Relaxed structures: In0.1875Al0.75Ga0.0625As0.1875P0.8125/GaAs0.8125P0.1875 on GaAs(001)

Each layer is strained to the substrate's lattice, and an alloy is one quasirandom cell.

A superlattice of the two layers (Al19As24Ga25In4P24), relaxed in r2SCAN:
96
Lattice="7.9917 0 0 0 7.9917 0 0 0 33.2027" pbc="T T T"
Al 0.044 4.002 0.712
Al 3.95 4.043 0.651
Al 3.992 7.944 0.685
In 7.984 7.988 0.741
P 2.025 4.007 2.061
As 5.965 4.007 2.054
P 2.119 7.982 2.122
P 5.863 7.981 2.138
Al 2.049 1.999 3.396
Al 5.933 1.972 3.443
Al 2.043 5.994 3.42
Al 5.939 6.02 3.467
P 0.009 1.981 4.623
P 0.009 6.012 4.645
P 3.974 1.995 4.826
P 3.976 5.999 4.848
Al 3.953 3.988 6.144
In 0.009 0.005 6.204
Al 3.986 0.011 6.196
In 0.04 3.993 6.156
P 2.106 0.013 7.636
P 5.885 0.015 7.637
P 2.118 3.986 7.617
As 5.877 3.988 7.617
Ga 2.1 5.992 8.923
Al 2.055 2.004 8.958
Al 5.946 1.971 9.001
Al 5.903 6.029 8.96
P 0.018 2.075 10.21
As 0.016 5.914 10.214
P 3.984 1.981 10.376
P 3.988 6.009 10.382
In 0.015 0.036 11.717
Al 3.983 0.004 11.733
Al 0.049 3.949 11.657
Al 3.957 3.989 11.678
P 1.997 3.983 13.047
As 6.004 3.986 13.041
P 5.9 0.006 13.136
P 2.095 0.006 13.158
Al 2.015 2.015 14.427
Al 2.01 5.971 14.405
Al 5.985 6.014 14.434
Al 5.98 1.974 14.454
P 0.008 1.992 15.74
P 0.008 5.996 15.718
P 3.99 5.977 15.745
P 3.991 2.011 15.764
Ga 0 4.005 17.06
Ga 3.997 3.998 17.082
Ga 0.011 7.979 17.064
Ga 3.987 7.987 17.061
As 1.996 4.006 18.486
As 5.997 4.005 18.486
As 2.002 7.98 18.489
As 5.992 7.98 18.472
Ga 1.994 1.998 19.879
Ga 5.999 1.994 19.874
Ga 2.037 5.992 19.92
Ga 5.956 5.996 19.914
As -0.001 1.997 21.299
As 3.997 1.998 21.275
P 3.997 5.993 21.274
As 7.991 5.994 21.299
Ga 3.997 4.042 22.644
Ga 3.996 7.945 22.642
Ga -0.001 3.998 22.714
Ga 0 7.989 22.712
As 2.023 4.004 24.093
As 5.969 4.004 24.093
As 2.022 7.984 24.09
As 5.97 7.984 24.089
Ga 2.052 1.995 25.499
Ga 5.938 1.996 25.497
Ga 2.044 5.996 25.514
Ga 5.946 5.996 25.512
P 3.997 1.993 26.865
As 7.989 1.997 26.873
P 3.997 6 26.868
As 7.989 5.995 26.878
Ga 3.999 0.001 28.2
Ga 3.995 3.995 28.174
Ga 7.99 4.001 28.288
Ga 7.986 7.987 28.291
As 2.039 4.003 29.638
As 5.95 4.002 29.639
As 2.023 7.986 29.652
As 5.966 7.986 29.673
Ga 2.028 2.003 31.043
Ga 5.959 2.014 31.059
Ga 2.063 5.99 31.073
Ga 5.921 5.977 31.088
As 0.005 2.088 32.413
As 0.004 5.906 32.407
As 3.986 1.99 32.506
P 3.984 6 32.492
